Relaxed surfaces of BiGaO3 (Pnma)

Miller indices refer to the conventional cell with roughly a = 5.5 Å, b = 7.7 Å, c = 5.4 Å. A slab's termination, or an adsorbate's site, needn't be the most stable one. Unless it was free, the lattice is the bulk crystal's, which may come from another functional.

A (100) slab (12 Bi, 12 Ga and 36 O atoms), relaxed in r2SCAN+rVV10 with the first 24 atoms held:
60
Lattice="5.3951 0 0 0 7.7227 0 0 0 30.6003" pbc="T T F"
O 4.312 0.318 12.27
O 4.312 3.543 12.27
O 1.614 4.18 12.78
O 1.614 7.404 12.78
Bi 2.735 1.931 13.657
O 4.936 5.792 13.79
Ga 0 0 13.913
Ga 0 3.861 13.913
O 0.459 1.931 14.035
Bi 2.66 5.792 14.169
O 3.781 0.318 15.045
O 3.781 3.543 15.045
O 1.083 4.18 15.555
O 1.083 7.404 15.555
Bi 5.358 1.931 16.432
O 3.157 5.792 16.565
Ga 2.698 0 16.688
Ga 2.698 3.861 16.688
O 2.238 1.931 16.81
Bi 0.037 5.792 16.944
O 4.312 0.318 17.82
O 4.312 3.543 17.82
O 1.614 4.18 18.33
O 1.614 7.404 18.33
O 1.623 4.001 7.368
O 1.623 7.583 7.368
Bi 2.567 1.931 7.789
O 4.88 5.792 8.158
O 0.563 1.931 8.542
Ga 0.121 3.967 8.494
Bi 2.681 5.792 8.451
Ga 0.121 7.617 8.494
O 3.795 0.39 9.314
O 3.795 3.472 9.314
O 1.058 4.165 10.132
O 1.058 7.419 10.132
Bi 0.002 1.931 10.874
O 3.192 5.792 10.909
Ga 2.742 0.001 11.089
Ga 2.742 3.86 11.089
O 2.276 1.931 11.253
Bi 0.068 5.792 11.472
Bi 2.766 1.931 19.129
O 4.973 5.792 19.348
Ga 0.044 3.862 19.512
Ga 0.044 7.722 19.512
O 0.494 1.931 19.691
Bi 2.7 5.792 19.726
O 3.756 0.304 20.468
O 3.756 3.558 20.468
O 1.097 4.251 21.286
O 1.097 7.333 21.286
Ga 2.819 0.106 22.107
Bi 5.378 1.931 22.149
Ga 2.819 3.756 22.107
O 3.261 5.792 22.059
O 2.182 1.931 22.442
Bi 5.265 5.792 22.811
O 4.32 0.14 23.232
O 4.32 3.722 23.232
